Relaxed surfaces of ZrSbIr (F-43m)

Miller indices refer to the conventional cell with roughly a = 6.3 Å. A slab's termination, or an adsorbate's site, needn't be the most stable one. Unless it was free, the lattice is the bulk crystal's, which may come from another functional.

A (110) slab (7 Ir, 7 Sb and 7 Zr atoms), relaxed in r2SCAN+rVV10:
21
Lattice="4.4646 0 0 0 6.3139 0 0 0 28.3938" pbc="T T F"
Sb 0 3.262 7.322
Zr 0 0.034 7.593
Ir 2.232 1.551 7.699
Zr 2.232 3.122 9.688
Ir 0 4.769 9.739
Sb 2.232 6.262 9.773
Ir 2.232 1.561 11.972
Sb 0 3.146 11.956
Zr 0 6.307 11.976
Zr 2.232 3.144 14.197
Ir 0 4.723 14.197
Sb 2.232 6.297 14.197
Ir 2.232 1.561 16.422
Sb 0 3.146 16.438
Zr 0 6.307 16.418
Sb 2.232 6.262 18.621
Zr 2.232 3.122 18.706
Ir 0 4.769 18.655
Ir 2.232 1.551 20.695
Zr 0 0.034 20.8
Sb 0 3.262 21.072

A (331) slab (10 Ir, 10 Sb and 10 Zr atoms), relaxed in r2SCAN+rVV10 with the first 12 atoms held:
30
Lattice="4.4646 0 0 2.2323 9.7304 0 0 0 28.7608" pbc="T T F"
Sb 4.465 4.097 11.846
Ir 2.232 2.561 12.208
Zr 4.465 1.024 12.57
Sb 2.232 7.682 13.294
Ir 4.465 6.145 13.656
Zr 2.232 4.609 14.018
Sb 2.232 1.536 14.743
Ir 0 0 15.105
Zr 4.465 8.194 15.467
Sb 4.465 5.121 16.191
Ir 2.232 3.585 16.553
Zr 4.465 2.048 16.915
Sb 4.464 2.923 7.616
Ir 2.232 1.498 8.071
Zr 2.232 9.646 8.311
Sb 2.232 6.655 8.824
Ir 4.465 5.071 9.324
Zr 2.232 3.592 9.647
Sb 2.232 0.466 10.466
Ir 2.232 8.712 10.759
Zr 4.464 7.122 11.078
Sb 2.232 8.706 17.662
Ir 4.465 7.213 17.994
Zr 2.232 5.634 18.381
Sb 2.232 2.475 19.054
Ir 4.464 1.021 19.45
Zr 4.465 9.177 19.85
Ir 2.232 4.526 20.68
Sb 4.465 6.249 20.689
Zr 4.465 3.124 21.097

A (100) slab (10 Ir, 10 Sb and 10 Zr atoms), relaxed in r2SCAN+rVV10:
30
Lattice="6.3139 0 0 0 6.3139 0 0 0 30.7847" pbc="T T F"
Ir 1.578 4.735 7.902
Sb 3.273 0.116 8.976
Sb 6.197 3.04 8.976
Zr 3.131 3.183 9.142
Zr 0.026 6.288 9.142
Ir 1.578 1.578 10.694
Ir 4.735 4.735 10.694
Zr 0.001 3.158 12.217
Zr 3.156 6.313 12.217
Sb 6.31 0.004 12.256
Sb 3.16 3.153 12.256
Ir 4.735 1.578 13.812
Ir 1.578 4.735 13.813
Zr 0.001 0 15.392
Sb 3.157 0 15.392
Sb 0 3.157 15.392
Zr 3.156 3.157 15.392
Ir 1.578 1.578 16.972
Ir 4.735 4.735 16.973
Sb 3.16 3.161 18.529
Sb 6.31 6.31 18.529
Zr 3.156 0.001 18.568
Zr 0.001 3.156 18.568
Ir 4.735 1.578 20.091
Ir 1.578 4.735 20.091
Zr 0.026 0.026 21.643
Zr 3.131 3.131 21.643
Sb 6.197 3.273 21.808
Sb 3.273 6.197 21.808
Ir 1.578 1.578 22.882

A (110) slab (10 Ir, 10 Sb and 10 Zr atoms), relaxed in r2SCAN+rVV10 with the first 6 atoms held:
30
Lattice="4.4646 0 0 0 6.3139 0 0 0 35.0907" pbc="T T F"
Zr 0 0 16.429
Ir 2.232 1.578 16.429
Sb 0 3.157 16.429
Sb 2.232 0 18.661
Zr 2.232 3.157 18.661
Ir 0 4.735 18.661
Sb 0 3.282 7.323
Zr 0 0.053 7.594
Ir 2.232 1.569 7.698
Zr 2.232 3.141 9.689
Ir 0 4.787 9.742
Sb 2.232 6.28 9.773
Zr 0 0.011 11.978
Ir 2.232 1.578 11.973
Sb 0 3.164 11.957
Sb 2.232 0 14.202
Zr 2.232 3.159 14.196
Ir 0 4.738 14.202
Zr 0 0.002 20.894
Ir 2.232 1.581 20.889
Sb 0 3.157 20.889
Sb 2.232 0.007 23.134
Zr 2.232 3.168 23.113
Ir 0 4.735 23.117
Ir 2.232 1.63 25.349
Sb 0 3.123 25.318
Zr 0 6.298 25.402
Ir 0 4.726 27.392
Zr 2.232 3.21 27.497
Sb 2.232 0.125 27.768
